Relaxed structures from a DFT study of As on Si's site at the Si core of the basal 30° Shockley partial in SiC (P63mc)

They can include metastable forms and reference structures, such as a clean host or a free molecule. Learned potentials proposed many of the starting structures, and made any amorphous part.

The defect in the dipole's cell (AsC448Si447, charge +1), relaxed in r2SCAN:
896
Lattice="19.1785 -20.1684 -0.681 18.2296 20.1684 0.7312 0 0 12.3107" pbc="T T T"
Si 11.868 0.265 0.047
Si 20.811 -2.199 0.137
C 15.395 -0.33 0.087
C 17.27 -17.957 0.191
Si 20.835 -17.333 0.195
C 20.887 -15.442 0.249
C 20.896 -5.354 0.243
Si 19.101 -4.73 0.23
C 19.051 -2.835 0.159
C 24.43 -2.801 0.187
Si 15.489 -2.219 0.194
Si 26.197 -2.131 0.231
C 15.552 -15.434 0.285
Si 19.114 -14.809 0.26
C 19.14 -12.914 0.291
C 24.501 -12.927 0.314
Si 15.585 -12.288 0.325
Si 20.925 -12.292 0.292
C 15.592 -10.404 0.325
C 20.931 -10.399 0.303
Si 17.368 -9.773 0.302
Si 22.712 -9.767 0.325
C 17.361 -7.879 0.285
C 22.705 -7.863 0.319
Si 15.581 -7.261 0.299
Si 20.916 -7.247 0.285
C 15.562 -5.376 0.272
Si 13.78 -4.756 0.312
Si 24.47 -4.703 0.282
C 13.742 -2.863 0.276
Si 10.249 -2.318 0.337
C 13.805 -12.903 0.364
C 10.257 -10.39 0.427
C 26.288 -10.404 0.385
Si 12.037 -9.773 0.376
C 12.033 -7.892 0.357
Si 10.252 -7.284 0.418
Si 26.284 -7.222 0.395
C 10.249 -5.413 0.422
C 26.278 -5.305 0.363
Si 28.071 -9.773 0.452
C 28.067 -7.858 0.478
Si 8.479 -4.784 0.496
Si 29.9 -4.704 0.547
C 8.486 -2.906 0.536
C 31.674 -5.352 0.597
C 29.943 -2.804 0.608
Si 8.667 0.247 0.592
C 3.22 -2.845 0.666
Si 4.998 -2.221 0.65
Si 31.762 -2.191 0.692
C 5.073 -0.327 0.749
C 31.882 -0.297 0.837
Si 3.325 0.312 0.777
Si 35.424 0.322 0.838
Si 30.149 0.348 0.913
C 3.425 2.203 0.874
Si 7.05 2.786 0.938
C 8.848 2.115 0.989
C 30.203 2.243 1.025
Si 33.742 2.847 0.961
C 7.09 4.685 0.996
Si 5.303 5.336 0.965
Si 7.112 7.857 1.041
Si 28.483 2.975 1.143
Si 10.698 5.295 1.122
Si 32.019 5.376 1.069
C 10.69 7.211 1.124
C 28.491 4.828 1.163
Si 26.711 5.424 1.241
C 26.708 7.299 1.232
Si 12.473 7.851 1.206
Si 28.488 7.907 1.172
C 12.465 9.753 1.216
Si 24.926 10.401 1.228
C 24.929 12.281 1.223
Si 12.475 12.919 1.249
C 24.999 2.253 1.315
C 12.498 4.683 1.259
C 23.182 4.754 1.322
Si 16.077 5.35 1.328
Si 21.403 5.375 1.343
C 16.053 7.246 1.284
C 21.384 7.265 1.31
Si 17.828 7.876 1.304
Si 23.153 7.899 1.285
C 17.818 9.765 1.292
C 23.149 9.777 1.266
Si 14.25 10.388 1.262
Si 19.597 10.399 1.292
C 14.254 12.29 1.282
C 19.604 12.292 1.3
Si 17.829 12.914 1.308
Si 23.159 12.909 1.27
C 17.853 14.804 1.339
C 23.174 14.792 1.301
Si 16.083 15.437 1.339
Si 21.41 15.431 1.337
Si 25.071 0.357 1.441
C 14.341 2.189 1.423
C 19.706 2.216 1.428
Si 12.524 2.785 1.354
Si 17.916 2.838 1.427
Si 23.222 2.869 1.372
C 17.866 4.726 1.359
C 16.133 17.333 1.4
Si 17.925 17.964 1.417
C 23.342 -0.297 1.527
Si 19.803 0.322 1.536
C 18.003 19.859 1.495
C 18.058 -0.322 1.575
Si 14.451 0.298 1.601
C 19.931 -17.959 1.72
Si 18.168 -17.328 1.739
C 16.393 -2.847 1.732
C 21.728 -2.823 1.696
Si 18.147 -2.21 1.687
Si 23.494 -2.181 1.694
C 12.662 -0.351 1.694
C 18.215 -15.439 1.793
Si 16.447 -14.805 1.824
Si 21.792 -14.816 1.797
C 21.818 -12.916 1.828
Si 18.252 -12.29 1.835
C 18.259 -10.402 1.84
Si 20.037 -9.77 1.839
C 14.694 -7.881 1.847
C 20.03 -7.872 1.825
Si 18.246 -7.254 1.817
C 18.225 -5.365 1.781
C 23.581 -5.336 1.82
Si 16.439 -4.74 1.793
Si 21.778 -4.72 1.777
C 27.208 -2.724 1.818
Si 12.827 -2.234 1.808
C 16.471 -12.913 1.855
Si 12.924 -12.273 1.914
Si 23.606 -12.297 1.851
C 12.927 -10.397 1.906
C 23.609 -10.397 1.869
Si 14.702 -9.771 1.867
Si 25.393 -9.765 1.915
C 25.386 -7.851 1.922
Si 12.912 -7.266 1.883
Si 23.596 -7.235 1.862
C 12.894 -5.379 1.867
Si 11.113 -4.758 1.944
Si 27.193 -4.662 1.907
Si 9.364 -9.773 1.975
C 9.362 -7.898 1.962
Si 7.589 -7.275 2.022
Si 28.967 -7.229 2.035
C 7.598 -5.4 2.045
C 11.067 -2.832 1.951
C 28.976 -5.319 2.052
Si 5.838 -4.749 2.105
Si 7.665 -2.259 2.117
Si 29.057 -2.157 2.147
Si 32.585 -4.724 2.161
C 5.876 -2.856 2.164
C 32.634 -2.826 2.229
Si 2.349 -2.209 2.216
C 7.826 -0.367 2.195
Si 34.436 -2.201 2.267
C 2.42 -0.314 2.293
Si 0.668 0.319 2.316
Si 6.025 0.287 2.277
Si 27.637 0.553 2.349
C 34.522 -0.306 2.365
Si 32.767 0.331 2.402
C 6.125 2.175 2.445
Si 4.344 2.819 2.43
C 29.275 -0.293 2.454
C 32.846 2.22 2.495
C 4.394 4.713 2.488
Si 9.78 2.726 2.62
Si 31.096 2.864 2.566
C 9.791 4.645 2.626
C 31.125 4.751 2.614
Si 8.001 5.307 2.559
C 8.008 7.221 2.585
C 27.62 2.37 2.705
Si 29.372 5.422 2.694
C 29.377 7.297 2.703
Si 9.793 7.846 2.653
C 9.787 9.754 2.68
Si 11.57 10.389 2.746
Si 25.853 2.923 2.824
C 25.827 4.792 2.798
Si 13.395 5.328 2.8
Si 24.054 5.4 2.845
C 13.376 7.23 2.76
C 24.043 7.283 2.821
Si 15.155 7.865 2.811
Si 20.493 7.886 2.846
Si 25.817 7.906 2.777
C 15.144 9.758 2.807
C 20.486 9.771 2.83
C 25.815 9.778 2.759
Si 16.926 10.394 2.829
Si 22.262 10.404 2.81
C 11.57 12.299 2.772
C 16.932 12.291 2.842
C 22.268 12.291 2.811
Si 15.154 12.914 2.831
Si 20.496 12.915 2.839
C 11.607 2.135 2.896
C 22.356 2.23 2.93
C 15.191 4.713 2.868
C 20.527 4.736 2.894
Si 18.744 5.362 2.89
C 18.721 7.255 2.85
C 15.179 14.807 2.862
C 20.517 14.801 2.87
Si 18.75 15.436 2.888
C 18.795 17.33 2.946
C 26.056 -0.248 2.99
Si 22.441 0.338 3.046
C 17.038 2.206 2.975
Si 15.238 2.824 2.95
Si 20.574 2.85 2.952
C 15.403 -0.335 3.132
C 20.698 -0.312 3.093
Si 17.147 0.311 3.089
C 19.049 -2.834 3.24
Si 20.809 -2.199 3.213
C 17.27 -17.957 3.269
Si 20.837 -17.333 3.271
C 20.888 -15.442 3.326
Si 19.114 -14.81 3.337
C 15.563 -5.376 3.346
C 20.895 -5.355 3.322
Si 19.101 -4.73 3.309
C 13.742 -2.867 3.333
C 24.448 -2.789 3.261
Si 15.49 -2.222 3.259
Si 26.233 -2.118 3.28
Si 11.791 0.254 3.296
C 15.553 -15.434 3.362
C 13.806 -12.903 3.441
C 19.141 -12.914 3.368
C 24.499 -12.924 3.392
Si 15.585 -12.288 3.401
Si 20.925 -12.292 3.369
C 15.592 -10.404 3.4
C 20.931 -10.399 3.38
Si 17.368 -9.773 3.379
Si 22.712 -9.767 3.402
C 12.033 -7.892 3.434
C 17.362 -7.88 3.361
C 22.704 -7.864 3.396
Si 15.581 -7.261 3.376
Si 20.916 -7.247 3.363
C 26.282 -5.302 3.435
Si 13.782 -4.758 3.384
Si 24.478 -4.694 3.356
C 10.256 -10.388 3.505
C 26.288 -10.405 3.462
Si 12.037 -9.773 3.452
Si 28.071 -9.772 3.529
Si 10.252 -7.286 3.486
Si 26.285 -7.218 3.469
C 10.248 -5.416 3.492
C 28.067 -7.857 3.554
Si 8.476 -4.79 3.585
Si 29.897 -4.703 3.626
C 8.474 -2.917 3.646
Si 10.228 -2.316 3.598
C 31.673 -5.352 3.675
C 3.22 -2.844 3.738
C 29.937 -2.805 3.694
Si 5 -2.221 3.72
Si 31.753 -2.187 3.775
C 5.082 -0.326 3.792
Si 3.329 0.312 3.834
Si 8.593 0.262 3.841
C 31.861 -0.293 3.933
Si 35.426 0.322 3.915
C 3.428 2.202 3.948
Si 30.107 0.355 4.003
Si 7.036 2.802 4.023
Si 33.742 2.847 4.038
Si 5.3 5.341 4.043
C 8.812 2.139 4.086
C 30.206 2.241 4.109
C 7.082 4.695 4.075
Si 32.02 5.377 4.146
Si 7.111 7.857 4.118
C 10.218 -0.506 4.16
Si 28.478 2.932 4.227
C 28.486 4.804 4.244
Si 10.7 5.295 4.197
C 10.691 7.211 4.2
C 12.503 4.688 4.33
Si 26.713 5.418 4.318
C 26.709 7.296 4.309
Si 12.474 7.85 4.283
Si 28.487 7.909 4.25
C 12.465 9.752 4.294
C 23.15 9.777 4.343
Si 14.25 10.388 4.339
Si 24.926 10.402 4.305
C 24.929 12.282 4.3
Si 12.474 12.92 4.326
Si 23.159 12.91 4.345
C 24.998 2.263 4.389
Si 12.537 2.795 4.426
Si 23.222 2.87 4.446
C 17.864 4.725 4.437
C 23.182 4.755 4.399
Si 16.075 5.348 4.406
Si 21.403 5.375 4.42
C 16.052 7.245 4.362
C 21.384 7.265 4.387
Si 17.828 7.876 4.382
Si 23.153 7.899 4.361
C 17.818 9.765 4.37
Si 19.597 10.399 4.37
C 14.254 12.29 4.36
C 19.604 12.292 4.378
Si 17.829 12.914 4.386
C 17.853 14.804 4.418
C 23.174 14.793 4.374
Si 16.084 15.437 4.417
Si 21.411 15.432 4.412
Si 25.108 0.375 4.491
C 14.357 2.191 4.495
C 19.704 2.215 4.507
Si 17.913 2.836 4.505
C 16.133 17.333 4.478
Si 17.925 17.964 4.495
C 23.362 -0.288 4.586
Si 19.793 0.321 4.613
C 18.004 19.859 4.574
C 18.04 -0.32 4.656
Si 14.536 0.297 4.663
C 19.934 -17.96 4.797
Si 18.169 -17.329 4.816
C 16.382 -2.843 4.811
C 21.732 -2.821 4.77
Si 18.139 -2.209 4.764
Si 23.498 -2.173 4.755
C 12.847 -0.367 4.751
C 18.216 -15.44 4.871
Si 16.447 -14.805 4.902
Si 21.789 -14.812 4.876
C 16.47 -12.912 4.932
C 21.817 -12.914 4.906
Si 18.251 -12.29 4.912
Si 23.605 -12.297 4.929
C 18.259 -10.402 4.918
C 23.609 -10.397 4.947
Si 14.707 -9.777 4.945
Si 20.037 -9.77 4.916
C 14.705 -7.893 4.925
C 20.029 -7.873 4.903
Si 18.244 -7.254 4.895
Si 23.596 -7.235 4.937
C 12.927 -5.418 4.945
C 18.221 -5.364 4.859
C 23.582 -5.336 4.894
Si 16.434 -4.738 4.871
Si 21.781 -4.719 4.852
C 27.201 -2.735 4.896
Si 12.873 -2.261 4.881
Si 12.925 -12.272 4.991
C 12.928 -10.396 4.984
Si 25.393 -9.765 4.991
C 9.365 -7.89 5.04
C 25.387 -7.849 4.997
Si 12.929 -7.286 4.961
Si 11.153 -4.837 5.018
Si 27.191 -4.665 4.979
C 11.167 -3.008 5.02
Si 9.366 -9.769 5.053
Si 7.588 -7.277 5.101
Si 28.967 -7.231 5.111
C 7.59 -5.405 5.125
C 28.974 -5.323 5.129
Si 5.828 -4.755 5.184
Si 32.586 -4.726 5.236
C 5.843 -2.869 5.243
Si 7.602 -2.251 5.199
Si 29.027 -2.146 5.22
C 32.637 -2.829 5.303
Si 2.356 -2.209 5.293
Si 34.437 -2.201 5.343
C 7.614 -0.357 5.296
C 2.438 -0.313 5.37
C 34.528 -0.307 5.44
Si 0.676 0.318 5.393
Si 5.929 0.303 5.369
C 29.163 -0.263 5.514
Si 32.778 0.332 5.469
C 6.101 2.189 5.525
Si 4.333 2.831 5.51
C 32.849 2.221 5.573
Si 31.1 2.867 5.638
C 4.388 4.721 5.566
Si 8.003 5.308 5.636
Si 9.799 2.739 5.687
C 9.797 4.652 5.702
C 31.127 4.753 5.691
C 8.008 7.221 5.663
Si 9.793 7.846 5.731
C 27.592 2.374 5.776
Si 29.373 5.424 5.762
C 13.374 7.228 5.839
C 29.377 7.298 5.777
C 9.788 9.754 5.757
C 25.816 9.78 5.836
Si 11.571 10.389 5.823
C 11.57 12.299 5.85
C 10.244 -0.515 5.9
Si 25.839 2.934 5.896
C 15.19 4.712 5.948
C 25.822 4.799 5.877
Si 13.393 5.325 5.88
Si 24.05 5.404 5.922
C 18.722 7.255 5.928
C 24.042 7.285 5.899
Si 15.154 7.864 5.889
Si 20.494 7.886 5.924
Si 25.817 7.907 5.854
C 15.144 9.758 5.884
C 20.486 9.771 5.908
Si 16.926 10.393 5.907
Si 22.263 10.404 5.887
C 16.932 12.29 5.92
C 22.269 12.292 5.889
Si 15.155 12.913 5.908
Si 20.496 12.916 5.917
C 15.18 14.806 5.94
C 20.518 14.802 5.948
C 25.948 -0.282 6.043
C 11.638 2.154 5.956
C 22.36 2.231 6.007
Si 15.234 2.823 6.031
Si 20.576 2.85 6.029
C 20.528 4.736 5.971
Si 18.745 5.362 5.967
Si 18.751 15.436 5.966
C 18.798 17.331 6.023
Si 22.45 0.34 6.108
Si 27.594 0.558 6.133
C 17.035 2.206 6.057
C 15.395 -0.33 6.243
C 20.706 -0.312 6.166
Si 11.868 0.265 6.202
Si 17.143 0.312 6.187
C 17.27 -17.957 6.347
C 19.05 -2.835 6.314
C 24.43 -2.802 6.339
Si 15.489 -2.219 6.349
Si 20.81 -2.199 6.285
Si 26.193 -2.13 6.321
Si 20.835 -17.333 6.351
C 15.552 -15.434 6.44
C 20.887 -15.442 6.404
Si 19.114 -14.809 6.415
C 19.141 -12.914 6.446
Si 20.925 -12.291 6.447
C 17.361 -7.879 6.44
Si 20.916 -7.247 6.439
C 15.562 -5.376 6.427
C 20.896 -5.354 6.398
Si 19.101 -4.73 6.385
Si 24.471 -4.703 6.432
C 13.742 -2.863 6.431
C 13.805 -12.903 6.519
C 24.501 -12.927 6.47
Si 15.585 -12.288 6.48
C 15.592 -10.404 6.48
C 20.932 -10.399 6.458
C 26.288 -10.404 6.54
Si 12.037 -9.773 6.531
Si 17.368 -9.773 6.458
Si 22.712 -9.767 6.479
C 12.033 -7.892 6.512
C 22.705 -7.863 6.472
Si 15.581 -7.261 6.454
Si 26.285 -7.221 6.545
C 26.281 -5.302 6.512
Si 13.78 -4.756 6.467
Si 10.249 -2.318 6.493
C 10.257 -10.39 6.583
Si 28.071 -9.773 6.606
C 28.067 -7.858 6.632
Si 10.252 -7.284 6.573
C 10.249 -5.413 6.577
Si 8.479 -4.784 6.651
Si 29.9 -4.705 6.696
C 8.486 -2.906 6.691
Si 8.667 0.247 6.747
C 31.674 -5.352 6.752
C 3.22 -2.845 6.821
C 29.939 -2.804 6.757
Si 4.998 -2.221 6.806
Si 31.761 -2.191 6.844
C 5.073 -0.327 6.904
Si 3.325 0.312 6.932
C 31.882 -0.297 6.991
Si 35.424 0.322 6.992
C 3.425 2.203 7.029
Si 30.15 0.35 7.06
C 8.848 2.115 7.145
Si 7.05 2.786 7.093
Si 33.742 2.847 7.116
Si 5.303 5.336 7.12
C 30.202 2.244 7.18
C 7.09 4.685 7.151
Si 32.019 5.376 7.224
Si 7.112 7.857 7.196
Si 28.484 2.98 7.293
C 28.491 4.83 7.318
Si 10.698 5.295 7.278
C 10.69 7.211 7.279
Si 28.488 7.907 7.328
C 12.498 4.683 7.414
Si 26.71 5.425 7.395
C 16.053 7.246 7.439
C 26.708 7.299 7.387
Si 12.473 7.851 7.361
Si 23.153 7.899 7.44
C 12.465 9.753 7.371
C 17.818 9.765 7.448
C 23.149 9.777 7.421
Si 14.25 10.388 7.417
Si 19.597 10.399 7.448
Si 24.926 10.401 7.383
C 14.254 12.29 7.437
C 24.928 12.281 7.379
Si 12.475 12.919 7.403
Si 23.159 12.909 7.425
C 24.999 2.254 7.471
Si 12.524 2.785 7.51
Si 23.219 2.869 7.527
C 17.866 4.726 7.514
C 23.183 4.753 7.478
Si 16.077 5.35 7.483
Si 21.403 5.375 7.498
C 21.384 7.265 7.465
Si 17.828 7.876 7.46
C 19.604 12.292 7.455
Si 17.829 12.914 7.464
C 17.853 14.804 7.495
C 23.174 14.792 7.456
Si 16.083 15.437 7.494
Si 21.41 15.431 7.492
Si 25.059 0.365 7.57
C 14.341 2.189 7.578
C 19.706 2.216 7.583
Si 17.916 2.838 7.582
C 16.132 17.333 7.555
Si 17.924 17.964 7.572
C 18.059 -0.322 7.731
C 23.34 -0.296 7.681
Si 19.803 0.322 7.69
C 18.003 19.859 7.65
Si 18.147 -2.21 7.841
Si 23.479 -2.174 7.819
C 12.663 -0.352 7.85
Si 14.451 0.298 7.756
C 19.931 -17.959 7.875
Si 18.168 -17.328 7.894
C 18.215 -15.439 7.949
C 18.225 -5.365 7.936
Si 16.439 -4.74 7.948
Si 21.775 -4.723 7.93
C 16.393 -2.846 7.888
C 21.727 -2.825 7.851
C 27.225 -2.729 7.949
Si 16.447 -14.805 7.979
Si 21.792 -14.816 7.953
C 16.471 -12.913 8.01
C 21.818 -12.916 7.984
Si 18.252 -12.29 7.99
Si 23.606 -12.297 8.006
C 18.259 -10.402 7.995
C 23.609 -10.397 8.024
Si 14.702 -9.771 8.022
Si 20.037 -9.77 7.994
C 14.694 -7.881 8.002
C 20.03 -7.872 7.98
Si 12.912 -7.266 8.039
Si 18.245 -7.254 7.972
Si 23.594 -7.239 8.015
C 12.894 -5.379 8.023
C 23.579 -5.338 7.974
Si 12.827 -2.234 7.963
Si 12.924 -12.273 8.069
C 12.927 -10.397 8.062
Si 9.364 -9.773 8.13
Si 25.393 -9.766 8.069
C 9.362 -7.898 8.117
C 25.387 -7.849 8.075
Si 11.113 -4.758 8.099
Si 27.197 -4.688 8.053
C 11.067 -2.832 8.106
Si 7.589 -7.275 8.178
Si 28.969 -7.233 8.188
C 7.598 -5.4 8.201
C 28.978 -5.321 8.206
Si 5.838 -4.749 8.261
Si 32.584 -4.724 8.315
C 5.876 -2.856 8.319
Si 7.665 -2.259 8.273
Si 29.088 -2.152 8.299
C 32.633 -2.826 8.383
Si 2.349 -2.208 8.371
Si 34.436 -2.201 8.422
C 7.826 -0.367 8.351
C 2.42 -0.314 8.449
Si 6.025 0.287 8.432
C 34.522 -0.306 8.52
Si 0.668 0.319 8.471
Si 27.656 0.569 8.488
C 29.279 -0.292 8.61
Si 32.767 0.332 8.557
C 6.125 2.175 8.6
Si 4.344 2.819 8.585
C 4.394 4.713 8.643
C 32.846 2.22 8.65
Si 31.096 2.865 8.721
Si 8.001 5.307 8.715
C 8.008 7.221 8.74
Si 9.78 2.726 8.775
C 9.791 4.645 8.781
C 31.125 4.751 8.769
Si 29.372 5.422 8.85
Si 9.793 7.846 8.808
C 9.787 9.754 8.835
C 27.62 2.373 8.86
C 13.376 7.23 8.916
C 29.377 7.297 8.859
Si 25.817 7.906 8.932
C 25.815 9.778 8.914
Si 11.571 10.388 8.901
C 11.571 12.298 8.928
Si 25.852 2.925 8.98
C 15.191 4.713 9.023
C 20.527 4.736 9.049
C 25.827 4.792 8.953
Si 13.395 5.328 8.955
Si 18.744 5.362 9.045
Si 24.053 5.401 9
C 18.721 7.255 9.006
C 24.043 7.283 8.976
Si 15.155 7.865 8.966
Si 20.493 7.886 9.001
C 15.144 9.758 8.962
C 20.486 9.771 8.985
Si 16.926 10.394 8.984
Si 22.262 10.404 8.965
C 16.932 12.291 8.998
C 22.268 12.291 8.967
Si 15.154 12.914 8.986
Si 20.496 12.915 8.995
C 15.178 14.807 9.018
C 20.517 14.801 9.026
Si 18.75 15.436 9.043
C 11.607 2.135 9.052
C 17.038 2.206 9.131
C 22.357 2.23 9.086
Si 15.238 2.824 9.105
Si 20.573 2.85 9.108
C 18.795 17.33 9.101
C 20.699 -0.312 9.249
C 26.057 -0.208 9.155
Si 17.147 0.311 9.244
Si 22.439 0.34 9.202
C 15.403 -0.334 9.287
C 17.27 -17.957 9.424
Si 20.837 -17.333 9.426
C 19.049 -2.834 9.395
C 24.412 -2.802 9.417
Si 15.49 -2.222 9.414
Si 20.808 -2.197 9.369
C 15.553 -15.434 9.518
C 20.888 -15.442 9.482
Si 19.114 -14.81 9.492
C 19.141 -12.914 9.524
C 24.499 -12.924 9.547
Si 20.925 -12.292 9.524
C 20.931 -10.399 9.536
Si 17.368 -9.773 9.535
C 17.362 -7.88 9.516
Si 15.581 -7.261 9.532
Si 20.915 -7.248 9.518
C 15.563 -5.376 9.502
C 20.894 -5.355 9.477
Si 13.782 -4.758 9.54
Si 19.1 -4.73 9.464
Si 24.47 -4.721 9.512
C 13.742 -2.867 9.488
As 26.236 -2.114 9.45
Si 11.791 0.254 9.451
C 13.806 -12.903 9.597
Si 15.585 -12.288 9.556
C 15.592 -10.404 9.555
C 26.288 -10.405 9.618
Si 12.037 -9.773 9.607
Si 22.712 -9.768 9.557
C 12.033 -7.892 9.589
C 22.704 -7.864 9.551
Si 10.252 -7.286 9.641
Si 26.285 -7.224 9.624
C 10.248 -5.416 9.647
C 26.282 -5.295 9.59
C 10.256 -10.388 9.661
Si 28.071 -9.774 9.684
C 28.067 -7.857 9.71
Si 8.476 -4.79 9.74
C 31.672 -5.351 9.83
Si 29.898 -4.706 9.782
C 8.474 -2.917 9.802
Si 10.228 -2.316 9.753
C 3.22 -2.844 9.893
C 29.937 -2.804 9.852
Si 5 -2.221 9.875
Si 31.76 -2.186 9.931
C 5.082 -0.326 9.947
Si 3.329 0.312 9.99
Si 8.593 0.262 9.997
C 31.862 -0.293 10.088
Si 35.426 0.322 10.071
C 3.428 2.202 10.103
Si 30.111 0.359 10.163
C 8.812 2.139 10.241
Si 7.036 2.802 10.178
Si 33.742 2.848 10.194
C 7.082 4.695 10.231
Si 5.3 5.341 10.198
C 10.218 -0.507 10.316
C 30.206 2.242 10.264
Si 32.02 5.376 10.302
Si 7.111 7.857 10.274
Si 28.478 2.933 10.386
C 28.486 4.804 10.4
Si 10.7 5.295 10.352
C 10.691 7.211 10.356
Si 12.474 7.85 10.439
Si 28.487 7.909 10.406
C 12.465 9.752 10.449
C 24.997 2.267 10.546
C 12.503 4.688 10.485
Si 26.713 5.419 10.474
C 16.052 7.245 10.517
C 21.384 7.266 10.542
C 26.709 7.296 10.465
Si 17.828 7.876 10.538
Si 23.153 7.899 10.517
C 17.818 9.765 10.526
C 23.15 9.777 10.498
Si 14.25 10.388 10.495
Si 19.597 10.399 10.526
Si 24.926 10.402 10.46
C 14.254 12.29 10.515
C 19.604 12.292 10.533
C 24.929 12.282 10.455
Si 12.475 12.919 10.481
Si 17.829 12.914 10.542
Si 23.159 12.91 10.501
C 23.174 14.793 10.529
C 14.357 2.191 10.65
Si 12.537 2.795 10.581
Si 23.219 2.873 10.603
C 17.864 4.725 10.592
C 23.182 4.755 10.555
Si 16.075 5.348 10.561
Si 21.403 5.376 10.575
C 17.853 14.804 10.573
Si 16.083 15.437 10.572
Si 21.411 15.432 10.568
C 16.133 17.333 10.633
C 23.362 -0.288 10.744
Si 25.098 0.391 10.678
C 19.704 2.215 10.662
Si 17.913 2.836 10.661
Si 17.925 17.964 10.65
C 18.004 19.859 10.729
C 18.041 -0.32 10.811
Si 14.536 0.297 10.818
Si 19.793 0.321 10.77
C 21.731 -2.822 10.925
Si 18.14 -2.209 10.92
Si 23.485 -2.166 10.941
C 12.847 -0.367 10.906
C 19.934 -17.96 10.953
Si 18.169 -17.33 10.972
C 18.216 -15.44 11.026
Si 21.789 -14.812 11.031
C 18.221 -5.364 11.014
Si 16.434 -4.738 11.027
Si 21.778 -4.722 11.009
C 16.382 -2.843 10.967
Si 12.873 -2.261 11.037
Si 16.447 -14.805 11.057
C 16.47 -12.912 11.088
C 21.817 -12.914 11.062
Si 12.925 -12.273 11.146
Si 18.251 -12.29 11.068
Si 23.605 -12.297 11.085
C 12.928 -10.396 11.139
C 18.259 -10.402 11.073
C 23.609 -10.397 11.103
Si 14.707 -9.777 11.1
Si 20.037 -9.77 11.072
Si 25.393 -9.766 11.147
C 14.705 -7.894 11.08
C 20.029 -7.873 11.058
Si 12.929 -7.286 11.116
Si 18.244 -7.254 11.05
Si 23.595 -7.239 11.094
C 12.928 -5.419 11.1
C 23.58 -5.338 11.052
Si 27.192 -4.692 11.148
C 27.211 -2.749 11.102
Si 9.366 -9.769 11.208
C 9.365 -7.89 11.196
C 25.388 -7.849 11.154
Si 11.153 -4.837 11.173
C 11.167 -3.008 11.176
Si 7.588 -7.277 11.257
Si 28.968 -7.235 11.269
C 7.59 -5.405 11.281
C 28.975 -5.325 11.286
Si 5.828 -4.755 11.339
Si 32.586 -4.726 11.393
C 5.843 -2.869 11.398
Si 7.602 -2.251 11.354
Si 2.356 -2.209 11.449
Si 29.055 -2.138 11.388
C 32.638 -2.829 11.46
Si 34.439 -2.201 11.499
C 7.614 -0.357 11.451
C 2.438 -0.313 11.525
Si 0.676 0.318 11.549
Si 5.929 0.303 11.524
C 34.529 -0.306 11.596
Si 32.779 0.333 11.627
C 29.164 -0.26 11.67
C 6.101 2.188 11.68
C 32.849 2.221 11.728
Si 4.333 2.831 11.665
C 4.388 4.721 11.721
Si 9.799 2.739 11.842
Si 31.1 2.867 11.796
C 31.127 4.752 11.846
Si 8.003 5.308 11.792
C 8.008 7.221 11.818
C 27.591 2.373 11.933
C 9.797 4.652 11.858
Si 29.373 5.424 11.919
C 29.377 7.298 11.933
Si 9.793 7.846 11.886
C 9.788 9.754 11.913
C 25.822 4.8 12.033
Si 13.393 5.325 12.036
C 13.374 7.228 11.995
Si 15.154 7.864 12.044
Si 25.818 7.907 12.009
C 15.144 9.758 12.04
C 25.816 9.78 11.991
Si 11.571 10.388 11.979
Si 22.263 10.404 12.043
C 11.571 12.298 12.005
C 22.269 12.292 12.044
C 10.244 -0.515 12.055
C 11.638 2.154 12.111
Si 25.839 2.936 12.058
C 15.19 4.712 12.104
C 20.528 4.736 12.126
Si 18.745 5.362 12.123
Si 24.05 5.404 12.078
C 18.722 7.255 12.083
C 24.042 7.285 12.054
Si 20.494 7.886 12.079
C 20.486 9.771 12.063
Si 16.926 10.393 12.062
C 16.932 12.29 12.075
Si 15.155 12.913 12.064
Si 20.496 12.916 12.072
C 15.179 14.806 12.095
C 20.518 14.802 12.103
Si 18.751 15.436 12.121
C 25.95 -0.287 12.202
C 17.035 2.206 12.213
C 22.36 2.231 12.163
Si 15.234 2.823 12.186
Si 20.575 2.85 12.185
C 18.798 17.331 12.179
C 20.706 -0.312 12.321
Si 17.143 0.312 12.342
Si 22.45 0.341 12.274
Si 27.593 0.558 12.3
